Relaxed structures from a DFT study of Ge on P's site at the perfect screw dislocation in GaP (F-43m)

They can include metastable forms and reference structures, such as a clean host or a free molecule. Learned potentials proposed many of the starting structures, and made any amorphous part.

The defect in the dipole's cell (Ga288GeP287, charge +1, net moment 0.3 μB), relaxed in r2SCAN:
576
Lattice="20.4179 -18.8984 1.9269 19.8643 18.8984 -1.9277 0 0 15.4207" pbc="T T T"
Ga 28.944 9.836 -0.939
P 13.307 8.988 -0.721
P 26.705 9.094 -0.732
Ga 13.303 6.627 -0.649
Ga 15.531 9.79 -0.576
Ga 22.232 9.863 -0.55
Ga 24.448 13.034 -0.577
P 17.795 5.889 -0.486
P 24.485 5.94 -0.546
Ga 20.016 6.696 -0.47
P 20.006 9.058 -0.512
P 15.528 12.151 -0.544
P 22.222 12.227 -0.491
Ga 17.749 12.958 -0.457
Ga 17.823 3.531 -0.343
P 17.729 15.318 -0.313
Ga 19.941 16.137 -0.287
Ga 39.159 0.388 0.024
P 19.874 18.492 -0.028
Ga 5.564 0.459 0.096
Ga 28.855 0.52 0.3
P 24.702 -3.514 0.373
Ga 13.571 -2.841 0.368
P 5.474 2.806 0.37
Ga 34.589 3.473 0.415
Ga 26.927 -2.7 0.459
P 32.372 2.634 0.58
Ga 7.699 3.556 0.609
Ga 11.346 -6.052 0.742
P 11.39 -3.733 0.661
P 7.699 5.926 0.711
P 29.222 -6.676 0.809
Ga 30.08 6.688 0.868
P 9.938 9.036 0.947
P 30.082 9.051 0.943
Ga 9.931 6.67 1.028
P 9.086 -6.701 1.071
Ga 31.444 -5.915 1.161
Ga 27.837 3.675 1.245
P 27.826 6.005 1.167
Ga 12.179 9.777 1.167
Ga 25.589 9.883 1.235
P 31.428 -3.531 1.26
P 12.236 2.68 1.293
P 14.437 5.858 1.321
P 25.588 12.25 1.305
Ga 6.765 -2.663 1.449
Ga 16.662 6.658 1.42
Ga 23.365 6.726 1.389
P 16.654 9.02 1.368
P 23.359 9.088 1.362
Ga 18.879 9.824 1.417
Ga 14.405 12.93 1.375
P 4.552 -3.499 1.517
Ga 33.668 -2.811 1.529
P 10.3 -0.552 1.502
P 25.631 2.796 1.519
Ga 14.451 3.495 1.468
P 21.141 5.919 1.464
P 18.868 12.185 1.465
Ga 21.089 12.993 1.46
P 18.947 2.743 1.619
Ga 21.162 3.558 1.602
P 21.057 15.352 1.615
P 33.542 -0.46 1.846
Ga 12.438 0.355 1.845
Ga 25.582 0.425 1.827
P 16.819 -0.432 1.947
P 23.402 -0.38 1.909
Ga 2.199 0.421 1.925
Ga 19.023 0.389 1.895
Ga 35.78 0.359 1.936
P 6.685 -0.324 2.003
P 19.228 -16.154 2.204
Ga 21.442 -15.336 2.218
P 21.332 -3.546 2.2
Ga 16.88 -2.79 2.189
Ga 23.546 -2.728 2.238
P 14.668 -3.602 2.315
P 35.734 2.707 2.295
Ga 4.361 3.586 2.31
P 21.417 -12.975 2.353
Ga 16.938 -12.248 2.397
Ga 23.639 -12.172 2.425
P 16.931 -9.883 2.448
Ga 19.155 -9.077 2.399
P 19.144 -6.714 2.35
Ga 14.679 -5.962 2.445
Ga 21.365 -5.906 2.354
P 14.711 -13.055 2.493
P 23.636 -9.807 2.453
P 25.864 -6.638 2.508
P 28.126 -3.481 2.518
Ga 10.193 -2.8 2.499
Ga 25.861 -9.001 2.581
P 8.824 2.886 2.622
Ga 31.223 3.501 2.629
Ga 12.456 -9.106 2.654
P 12.458 -6.75 2.668
Ga 28.104 -5.858 2.681
P 31.222 5.871 2.727
Ga 8.742 0.565 2.895
Ga 28.867 0.58 2.882
Ga 28.949 9.856 2.919
P 11.078 5.87 3.02
P 32.603 -6.767 3.079
Ga 7.962 -5.862 3.058
P 28.966 2.9 3.135
Ga 11.075 3.498 3.12
Ga 26.708 6.745 3.14
P 13.3 9.011 3.142
P 26.71 9.104 3.138
P 7.984 -3.485 3.218
Ga 30.339 -2.802 3.242
Ga 13.306 6.646 3.212
P 24.484 5.949 3.312
P 20.004 9.05 3.342
Ga 15.529 9.797 3.282
Ga 22.23 9.857 3.305
P 15.521 12.159 3.317
Ga 24.447 13.025 3.273
P 34.815 -3.61 3.434
Ga 24.502 3.589 3.432
P 17.788 5.878 3.369
Ga 20.012 6.689 3.384
P 22.222 12.218 3.362
Ga 17.744 12.963 3.401
Ga 3.405 -2.725 3.502
P 15.588 2.704 3.454
P 22.287 2.778 3.547
Ga 17.81 3.517 3.514
P 17.715 15.324 3.548
Ga 37.026 -2.793 3.556
Ga 19.929 16.141 3.575
P 26.814 -0.324 3.745
P 3.266 -0.378 3.834
P 20.14 -0.405 3.843
P 36.97 -0.435 3.802
Ga 15.626 0.358 3.818
Ga 22.327 0.423 3.813
Ga 39.173 0.387 3.848
P 19.851 18.497 3.84
P 13.38 -0.456 3.918
Ga 5.446 0.427 3.916
Ga 32.586 0.354 3.905
P 22.565 -16.122 4.123
P 18.003 -3.58 4.128
Ga 20.213 -2.761 4.099
Ga 18.091 -15.38 4.161
P 24.691 -3.499 4.223
Ga 13.521 -2.807 4.223
P 30.444 -0.551 4.24
P 5.486 2.798 4.227
P 18.067 -13.017 4.304
Ga 20.29 -12.207 4.288
P 20.281 -9.843 4.328
P 22.497 -6.673 4.305
Ga 18.026 -5.94 4.272
Ga 26.904 -2.664 4.289
Ga 34.598 3.495 4.283
P 24.759 -12.953 4.358
Ga 15.812 -9.108 4.391
Ga 22.506 -9.037 4.364
P 15.807 -6.747 4.357
Ga 24.723 -5.864 4.392
Ga 13.591 -12.266 4.463
Ga 26.983 -12.167 4.528
P 13.59 -9.908 4.533
P 26.983 -9.809 4.531
P 11.275 -3.507 4.497
P 32.383 2.68 4.455
Ga 7.688 3.672 4.504
Ga 11.297 -5.902 4.591
P 7.683 6.002 4.579
P 29.228 -6.702 4.665
Ga 30.075 6.675 4.715
Ga 29.219 -9.062 4.75
P 9.94 9.045 4.804
P 30.079 9.041 4.791
P 9.078 -6.673 4.933
Ga 9.935 6.682 4.882
Ga 31.488 -6.055 4.997
P 27.838 5.941 5.032
P 31.533 -3.736 5.078
Ga 27.835 3.576 5.131
Ga 12.177 9.786 5.05
Ga 25.578 9.889 5.092
P 12.223 2.632 5.179
P 14.431 5.84 5.177
Ga 23.36 6.723 5.247
P 16.654 9.014 5.221
P 23.354 9.085 5.219
P 25.573 12.247 5.166
Ga 14.402 12.93 5.244
Ga 6.784 -2.699 5.277
Ga 14.444 3.47 5.333
P 21.138 5.92 5.321
Ga 16.658 6.65 5.275
Ga 18.88 9.822 5.271
P 18.872 12.185 5.317
Ga 21.096 12.996 5.313
P 4.56 -3.514 5.366
Ga 33.716 -2.845 5.379
P 25.614 2.808 5.371
Ga 8.714 0.523 5.513
P 18.948 2.743 5.471
Ga 21.162 3.56 5.455
P 21.069 15.358 5.463
Ga 25.678 0.458 5.637
P 33.781 -0.488 5.705
P 16.816 -0.439 5.745
Ga 19.01 0.387 5.722
P 6.577 -0.373 5.791
P 23.468 -0.366 5.755
Ga 2.193 0.42 5.811
Ga 35.933 0.362 5.789
Ga 12.348 0.319 5.915
Ga 16.873 -2.794 6.03
P 19.227 -16.158 6.054
Ga 21.44 -15.343 6.068
P 14.662 -3.61 6.138
P 21.337 -3.54 6.06
Ga 23.548 -2.717 6.095
P 35.758 2.704 6.144
Ga 4.358 3.584 6.15
P 21.417 -12.982 6.206
P 19.147 -6.71 6.21
Ga 21.368 -5.902 6.211
Ga 16.941 -12.24 6.255
Ga 23.639 -12.176 6.279
P 16.933 -9.877 6.308
P 23.63 -9.815 6.306
Ga 19.157 -9.073 6.257
Ga 14.677 -5.971 6.285
P 28.083 -3.519 6.337
P 14.717 -13.04 6.358
Ga 25.858 -9.026 6.431
P 25.849 -6.663 6.356
P 8.819 2.762 6.412
Ga 12.452 -9.112 6.475
P 12.45 -6.752 6.463
Ga 28.081 -5.883 6.522
P 30.439 -0.58 6.539
Ga 31.188 3.502 6.501
Ga 10.193 -2.893 6.566
P 31.206 5.871 6.584
Ga 28.945 9.839 6.772
Ga 7.942 -5.874 6.926
Ga 30.331 -2.906 6.882
P 10.287 -0.569 6.908
P 11.064 5.866 6.871
P 32.594 -6.756 6.984
P 28.96 2.775 7.026
Ga 11.037 3.499 6.95
Ga 26.703 6.747 6.973
P 13.308 8.986 6.994
P 26.704 9.1 6.984
P 7.945 -3.511 7.105
Ga 13.303 6.626 7.065
Ga 15.532 9.788 7.136
Ga 24.449 13.034 7.135
P 17.795 5.889 7.226
P 24.484 5.944 7.167
Ga 20.017 6.696 7.242
P 20.007 9.057 7.2
Ga 22.232 9.864 7.162
P 15.53 12.148 7.171
P 22.223 12.227 7.221
P 34.801 -3.61 7.324
P 15.614 2.71 7.316
Ga 24.502 3.584 7.305
Ga 17.75 12.957 7.255
Ga 37.014 -2.795 7.427
Ga 3.42 -2.717 7.351
P 22.284 2.777 7.403
Ga 17.824 3.531 7.369
P 17.729 15.317 7.399
Ga 19.941 16.136 7.424
Ga 32.502 0.316 7.549
P 26.694 -0.387 7.635
Ga 22.325 0.421 7.644
P 3.348 -0.367 7.694
P 20.118 -0.401 7.69
P 36.967 -0.441 7.711
Ga 15.787 0.367 7.67
Ga 39.16 0.385 7.732
P 19.872 18.492 7.683
P 13.637 -0.484 7.755
Ga 5.564 0.459 7.807
Ga 28.826 0.526 7.852
P 22.559 -16.121 7.981
Ga 18.103 -15.371 8.016
P 17.989 -3.573 7.982
Ga 20.202 -2.758 7.952
Ga 20.293 -12.207 8.141
Ga 18.017 -5.936 8.127
P 24.683 -3.522 8.075
Ga 13.572 -2.841 8.079
P 5.475 2.806 8.081
Ga 34.589 3.471 8.122
P 18.073 -13.013 8.158
P 24.76 -12.953 8.216
P 20.282 -9.846 8.183
Ga 15.803 -9.103 8.248
Ga 22.505 -9.043 8.22
P 15.795 -6.739 8.213
P 22.493 -6.682 8.16
Ga 24.716 -5.882 8.245
Ga 26.902 -2.718 8.154
Ga 13.578 -12.252 8.32
P 32.366 2.631 8.277
Ga 7.699 3.556 8.319
Ga 26.979 -12.15 8.412
P 13.571 -9.883 8.388
P 26.982 -9.795 8.399
P 11.391 -3.733 8.372
P 7.7 5.927 8.422
P 29.218 -6.684 8.515
Ga 11.347 -6.051 8.453
Ga 29.224 -9.053 8.608
Ga 30.084 6.688 8.576
Ga 9.931 6.671 8.738
P 9.937 9.039 8.658
P 30.082 9.051 8.653
P 9.087 -6.699 8.782
Ga 31.438 -5.915 8.854
P 31.411 -3.525 8.945
Ga 27.846 3.668 8.949
P 27.832 6 8.879
Ga 12.175 9.787 8.876
P 12.236 2.68 9.004
P 14.437 5.858 9.034
Ga 25.589 9.883 8.95
P 25.588 12.25 9.018
Ga 16.662 6.658 9.132
Ga 23.365 6.726 9.104
P 16.655 9.019 9.081
P 23.359 9.088 9.074
Ga 18.879 9.824 9.128
Ga 14.402 12.938 9.083
P 4.553 -3.499 9.229
Ga 33.655 -2.8 9.24
Ga 6.765 -2.663 9.16
P 10.3 -0.551 9.213
P 25.638 2.797 9.228
Ga 14.45 3.495 9.18
P 21.142 5.919 9.177
P 18.868 12.185 9.177
Ga 21.089 12.994 9.172
P 18.95 2.742 9.331
Ga 21.164 3.558 9.316
P 21.057 15.353 9.325
P 33.537 -0.448 9.544
Ga 25.588 0.427 9.522
P 23.407 -0.382 9.619
Ga 2.198 0.421 9.636
Ga 12.437 0.355 9.556
Ga 19.026 0.389 9.611
Ga 35.779 0.36 9.635
P 16.821 -0.432 9.66
P 6.685 -0.323 9.715
P 19.226 -16.157 9.913
Ga 21.439 -15.339 9.928
P 21.331 -3.547 9.911
Ga 16.882 -2.79 9.901
Ga 23.545 -2.732 9.949
P 14.67 -3.602 10.025
P 35.732 2.71 10.004
Ga 4.361 3.586 10.021
P 21.414 -12.979 10.062
Ga 16.936 -12.25 10.106
Ga 23.635 -12.178 10.135
Ga 19.154 -9.078 10.109
P 19.143 -6.715 10.06
Ga 21.364 -5.907 10.065
P 14.709 -13.057 10.201
P 16.929 -9.885 10.158
P 23.628 -9.816 10.163
P 25.844 -6.658 10.216
Ga 14.68 -5.962 10.155
P 28.068 -3.53 10.202
Ga 10.194 -2.8 10.209
Ga 25.851 -9.016 10.291
P 8.824 2.887 10.333
Ga 31.231 3.497 10.335
Ga 12.458 -9.107 10.364
P 12.458 -6.751 10.378
Ga 28.08 -5.895 10.386
Ga 28.845 0.557 10.415
P 31.223 5.867 10.435
Ga 8.742 0.565 10.606
Ga 28.95 9.853 10.63
P 11.077 5.872 10.731
P 32.597 -6.751 10.784
Ga 7.962 -5.862 10.769
P 28.983 2.858 10.839
Ga 11.075 3.499 10.831
P 26.712 9.096 10.849
P 7.984 -3.485 10.929
Ga 30.251 -2.836 10.889
Ga 13.305 6.651 10.921
Ga 26.714 6.734 10.857
P 13.297 9.019 10.85
P 24.488 5.945 11.024
Ga 15.528 9.801 10.991
Ga 22.229 9.857 11.017
P 15.519 12.164 11.024
Ga 24.447 13.026 10.984
P 34.809 -3.601 11.142
Ga 24.51 3.585 11.147
P 17.788 5.878 11.08
Ga 20.011 6.689 11.095
P 20.004 9.051 11.053
P 22.222 12.219 11.073
Ga 17.742 12.966 11.11
Ga 3.405 -2.725 11.213
P 15.588 2.703 11.164
Ga 17.81 3.517 11.225
Ga 37.023 -2.788 11.265
P 22.293 2.776 11.26
P 17.714 15.327 11.256
Ga 19.928 16.143 11.284
P 26.834 -0.337 11.442
P 3.265 -0.378 11.545
P 36.962 -0.431 11.511
Ga 15.626 0.357 11.529
Ga 22.344 0.422 11.531
P 13.38 -0.457 11.629
P 20.152 -0.404 11.556
Ga 5.445 0.427 11.627
Ga 32.596 0.408 11.614
Ga 39.167 0.388 11.558
P 19.847 18.499 11.55
P 22.565 -16.123 11.833
P 18.006 -3.579 11.84
Ga 20.217 -2.761 11.813
Ga 18.09 -15.379 11.869
P 24.688 -3.503 11.936
Ga 13.521 -2.808 11.933
P 5.486 2.799 11.938
P 18.067 -13.016 12.014
Ga 20.29 -12.207 11.998
P 20.28 -9.843 12.039
P 22.495 -6.674 12.017
Ga 18.028 -5.939 11.983
Ga 26.905 -2.68 11.999
Ge 30.436 -0.571 11.981
Ga 34.615 3.521 11.995
P 24.759 -12.953 12.068
Ga 15.813 -9.107 12.102
Ga 22.505 -9.038 12.075
P 15.808 -6.746 12.067
Ga 24.721 -5.869 12.104
Ga 13.593 -12.266 12.173
Ga 26.983 -12.167 12.239
P 13.59 -9.908 12.242
P 26.983 -9.808 12.242
P 11.275 -3.508 12.208
P 32.406 2.721 12.173
Ga 7.689 3.673 12.215
Ga 11.297 -5.904 12.302
P 7.683 6.004 12.291
P 29.225 -6.696 12.375
Ga 30.078 6.668 12.427
Ga 29.22 -9.059 12.462
P 30.079 9.036 12.502
P 9.94 9.05 12.516
P 9.079 -6.675 12.643
Ga 9.936 6.686 12.593
Ga 31.484 -6.03 12.7
P 27.848 5.914 12.742
P 31.521 -3.696 12.778
Ga 12.175 9.797 12.757
Ga 25.579 9.887 12.801
P 12.223 2.632 12.888
Ga 27.854 3.538 12.856
P 14.431 5.841 12.885
P 16.653 9.016 12.93
P 23.355 9.083 12.929
P 25.573 12.246 12.875
Ga 14.4 12.938 12.95
Ga 6.784 -2.699 12.988
Ga 14.443 3.471 13.042
P 21.138 5.918 13.03
Ga 16.657 6.651 12.985
Ga 23.361 6.721 12.958
Ga 18.879 9.824 12.98
P 18.871 12.187 13.026
Ga 21.095 12.997 13.023
P 4.56 -3.513 13.076
Ga 33.711 -2.82 13.082
P 25.624 2.801 13.085
Ga 8.713 0.523 13.223
P 18.948 2.742 13.181
Ga 21.163 3.559 13.165
P 21.068 15.359 13.172
P 33.777 -0.466 13.425
Ga 19.013 0.386 13.432
Ga 25.721 0.455 13.359
P 6.577 -0.373 13.502
P 16.817 -0.439 13.454
P 23.498 -0.367 13.47
Ga 2.19 0.422 13.521
Ga 35.93 0.369 13.505
Ga 12.347 0.319 13.625
Ga 16.873 -2.794 13.74
P 19.226 -16.156 13.763
Ga 21.439 -15.342 13.778
P 14.663 -3.611 13.848
P 21.344 -3.536 13.774
Ga 23.56 -2.717 13.813
P 21.417 -12.981 13.916
P 19.15 -6.705 13.921
Ga 21.372 -5.899 13.924
P 35.763 2.711 13.857
Ga 4.357 3.586 13.86
Ga 16.95 -12.229 13.965
Ga 23.639 -12.175 13.99
P 16.938 -9.869 14.019
P 23.631 -9.814 14.017
Ga 19.161 -9.067 13.968
Ga 14.677 -5.971 13.995
P 14.728 -13.021 14.07
Ga 25.859 -9.024 14.142
P 25.852 -6.661 14.068
P 28.092 -3.513 14.052
P 8.819 2.762 14.122
Ga 12.452 -9.114 14.186
P 12.45 -6.753 14.174
Ga 28.083 -5.875 14.235
Ga 31.19 3.505 14.229
Ga 10.192 -2.894 14.277
P 31.209 5.873 14.3
P 30.436 -0.574 14.393
Ga 7.942 -5.875 14.637
Ga 30.341 -2.893 14.627
P 10.287 -0.569 14.618
P 11.064 5.866 14.581
P 32.59 -6.738 14.693
Ga 11.037 3.499 14.66
Ga 26.706 6.74 14.678
P 7.944 -3.512 14.815
P 28.971 2.753 14.768
P 34.803 -3.6 15.024
P 15.613 2.71 15.024
Ga 24.502 3.579 15.017
Ga 37.016 -2.79 15.135
Ga 3.419 -2.716 15.061
P 22.283 2.775 15.111
Ga 32.491 0.31 15.29
P 3.347 -0.366 15.403
P 20.123 -0.4 15.397
P 26.723 -0.373 15.38
P 36.965 -0.437 15.427
Ga 15.786 0.367 15.378
Ga 22.333 0.419 15.352
P 13.637 -0.485 15.464
P 22.559 -16.12 15.691
Ga 18.106 -15.367 15.727
P 17.99 -3.572 15.692
Ga 20.204 -2.756 15.663
Ga 18.018 -5.934 15.838
P 18.077 -13.009 15.868
P 24.761 -12.951 15.926
Ga 20.297 -12.203 15.852
P 20.286 -9.842 15.894
Ga 22.509 -9.038 15.931
P 15.795 -6.737 15.924
P 22.5 -6.676 15.873
Ga 13.58 -12.248 16.034
Ga 15.804 -9.1 15.959
Ga 24.725 -5.874 15.959
Ga 26.98 -12.147 16.123
P 13.572 -9.88 16.1
P 26.984 -9.791 16.11
Ga 29.225 -9.046 16.321
